Relaxed structures: P-3m1 La2O2S(01-11) on Fm-3m NaCl(100)

2 cells of La2O2S(01-11) on 4 of NaCl(100), with [2-1-10] along [011]; the film is strained by +1.1% and −2.9% in the plane and +1.1% along its normal. The learned potential PET-MAD placed the film on the substrate, for up to three pairs of terminations. DFT then relaxed up to 6 Å on each side of the interface, with the rest of the substrate held and the rest of the film rigid, and the same atoms of each slab alone.

The interface (28 Cl, 24 La, 28 Na, 24 O and 12 S atoms), relaxed in r2SCAN+rVV10:
116
Lattice="3.9255 0 0 0 15.7018 0 0 0 50.4" pbc="T T F"
Cl 1.966 1.96 7.109
Cl 1.966 5.886 7.109
Cl 1.966 9.811 7.109
Cl 1.966 13.737 7.109
Na 0.003 -0.001 7.215
Na 0.003 3.925 7.215
Na 0.003 7.85 7.215
Na 0.003 11.775 7.215
Na 1.974 1.968 9.922
Na 1.974 5.893 9.922
Na 1.974 9.819 9.922
Na 1.974 13.744 9.922
Cl 0.003 -0.001 9.954
Cl 0.003 3.925 9.954
Cl 0.003 7.85 9.954
Cl 0.003 11.776 9.954
Na 0 0 12.721
Cl 1.963 1.963 12.721
Na 0 3.925 12.721
Cl 1.963 5.888 12.721
Na 0 7.851 12.721
Cl 1.963 9.814 12.721
Na 0 11.776 12.721
Cl 1.963 13.739 12.721
Cl 0 0 15.496
Na 1.963 1.963 15.496
Cl 0 3.925 15.496
Na 1.963 5.888 15.496
Cl 0 7.851 15.496
Na 1.963 9.814 15.496
Cl 0 11.776 15.496
Na 1.963 13.739 15.496
Na 0 0 18.272
Cl 1.963 1.963 18.272
Na 0 3.925 18.272
Cl 1.963 5.888 18.272
Na 0 7.851 18.272
Cl 1.963 9.814 18.272
Na 0 11.776 18.272
Cl 1.963 13.739 18.272
Na 1.896 1.953 21.007
Na 2.029 9.804 21.007
Cl 3.878 3.942 21.053
Na 1.973 5.903 21.093
Cl 0.061 7.84 21.075
Cl 0.047 11.793 21.053
Na 1.952 13.754 21.093
Cl 3.864 15.691 21.075
Cl 1.601 1.949 23.72
Cl 2.323 9.8 23.719
Na 3.607 3.852 23.805
Na 0.317 11.703 23.805
Na 3.658 0.05 23.94
Na 0.266 7.901 23.94
Cl 2.012 5.925 23.973
Cl 1.912 13.776 23.973
O 3.109 3.631 26.086
O 0.814 11.482 26.086
La 1.123 2.523 26.738
La 2.8 10.374 26.738
S 3.041 0.19 26.811
S 0.881 8.041 26.811
La 2.969 5.745 27.064
La 0.954 13.596 27.064
O 1.056 4.69 27.885
O 2.867 12.541 27.885
O 1.021 2.009 29.084
O 2.901 9.86 29.084
La 2.976 0.881 29.838
La 0.947 8.732 29.838
S 2.946 6.447 30.018
S 0.977 14.298 30.018
La 1.004 4.163 30.221
La 2.919 12.014 30.221
O 2.968 3.029 30.989
O 0.955 10.88 30.989
O 2.941 0.399 32.229
O 0.978 8.25 32.229
La 2.942 7.125 33.007
La 0.979 14.976 33.007
S 0.98 4.83 33.179
S 2.942 12.681 33.179
La 2.946 2.532 33.356
La 0.983 10.383 33.356
O 0.982 1.408 34.137
O 2.945 9.259 34.137
O 2.941 6.654 35.388
O 0.978 14.505 35.388
La 0.979 5.53 36.166
La 2.942 13.381 36.166
S 2.942 3.235 36.339
S 0.98 11.086 36.339
La 0.983 0.936 36.515
La 2.946 8.787 36.515
O 0.982 7.663 37.296
O 2.945 15.514 37.296
O 0.978 5.058 38.548
O 2.941 12.909 38.548
La 2.94 3.932 39.278
La 0.977 11.783 39.278
S 0.978 1.635 39.468
S 2.941 9.486 39.468
La 0.98 7.2 39.686
La 2.942 15.051 39.686
O 2.944 6.073 40.442
O 0.981 13.924 40.442
O 2.942 3.416 41.58
O 0.98 11.267 41.58
La 0.977 2.35 42.36
La 2.94 10.201 42.36
S 2.941 0.093 42.716
S 0.978 7.944 42.716
La 2.942 5.56 42.781
La 0.98 13.411 42.781
O 0.981 4.446 43.355
O 2.943 12.297 43.355

The strained slab of P-3m1 La2O2S(01-11) alone (24 La, 24 O and 12 S atoms), relaxed in r2SCAN+rVV10:
60
Lattice="3.9255 0 0 0 15.7018 0 0 0 30.24" pbc="T T F"
O 2.944 3.695 6.487
O 0.981 11.546 6.487
La 0.981 2.584 7.077
La 2.944 10.435 7.077
S 2.944 0.205 7.15
S 0.981 8.056 7.151
La 2.944 5.798 7.488
La 0.981 13.649 7.488
O 0.981 4.731 8.27
O 2.944 12.582 8.27
O 0.981 2.055 9.417
O 2.944 9.906 9.417
La 2.944 0.929 10.178
La 0.981 8.78 10.178
S 2.944 6.492 10.389
S 0.981 14.343 10.389
La 0.982 4.203 10.587
La 2.944 12.053 10.587
O 2.944 3.071 11.338
O 0.982 10.922 11.338
O 2.942 0.457 12.583
O 0.979 8.308 12.583
La 2.943 7.184 13.361
La 0.98 15.035 13.361
S 0.981 4.889 13.533
S 2.943 12.74 13.533
La 2.946 2.59 13.71
La 0.984 10.441 13.71
O 0.983 1.466 14.491
O 2.946 9.317 14.491
O 2.942 6.712 15.743
O 0.979 14.563 15.743
La 0.98 5.588 16.52
La 2.943 13.439 16.52
S 2.943 3.293 16.693
S 0.981 11.144 16.693
La 0.984 0.994 16.869
La 2.946 8.845 16.869
O 0.983 7.722 17.65
O 2.946 15.572 17.65
O 0.979 5.117 18.902
O 2.942 12.968 18.902
La 2.941 3.991 19.632
La 0.978 11.842 19.632
S 0.979 1.693 19.822
S 2.942 9.544 19.822
La 0.981 7.258 20.04
La 2.943 15.109 20.04
O 2.945 6.132 20.796
O 0.982 13.983 20.796
O 2.943 3.475 21.934
O 0.981 11.325 21.934
La 0.978 2.409 22.714
La 2.941 10.259 22.714
S 2.942 0.152 23.07
La 2.943 5.618 23.135
S 0.979 8.003 23.07
La 0.981 13.469 23.135
O 0.982 4.504 23.709
O 2.944 12.355 23.709
